Relaxed surfaces of PtSe (P42/mmc)

Miller indices refer to the conventional cell with roughly a = 3.7 Å, c = 6.5 Å. A slab's termination, or an adsorbate's site, needn't be the most stable one. Unless it was free, the lattice is the bulk crystal's, which may come from another functional.

A (102) slab (24 Pt and 24 Se atoms), relaxed in r2SCAN with the first 16 atoms held:
48
Lattice="7.3381 0 0 0 9.7585 0 0 0 27.5225" pbc="T T F"
Pt 1.835 4.241 11.947
Pt 5.504 4.241 11.947
Se 0 0.421 13.157
Se 3.669 0.421 13.157
Se 0 5.301 13.157
Se 3.669 5.301 13.157
Pt 0 7.74 13.157
Pt 3.669 7.74 13.157
Pt 1.835 1.482 14.366
Pt 5.504 1.482 14.366
Se 0 2.542 15.575
Se 3.669 2.542 15.575
Pt 0 4.981 15.575
Pt 3.669 4.981 15.575
Se 0 7.421 15.575
Se 3.669 7.421 15.575
Se 3.775 1.067 7.171
Se 7.232 1.067 7.171
Pt 4.007 3.117 8.536
Pt 7 3.117 8.536
Se 3.701 5.516 8.485
Se 7.306 5.516 8.485
Pt 1.835 1.313 8.555
Pt 5.504 0.705 8.845
Pt 1.835 6.54 9.743
Pt 5.504 6.677 9.681
Pt 0.156 0.686 10.675
Pt 3.513 0.686 10.675
Se 0.037 7.936 10.705
Se 3.632 7.936 10.705
Se 3.673 3.096 10.865
Se 7.334 3.096 10.865
Pt 5.504 8.442 16.817
Pt 1.835 8.441 16.857
Se 3.698 9.59 17.939
Se 7.309 9.59 17.939
Pt 3.85 2.246 17.998
Pt 7.157 2.246 17.998
Se 3.685 4.716 17.994
Se 7.322 4.716 17.994
Pt 1.835 5.924 19.077
Pt 5.504 5.894 19.087
Pt 4.027 9.291 20.245
Pt 6.98 9.291 20.245
Se 3.683 6.932 20.346
Se 7.324 6.932 20.346
Se 4.257 1.962 20.408
Se 6.75 1.962 20.408
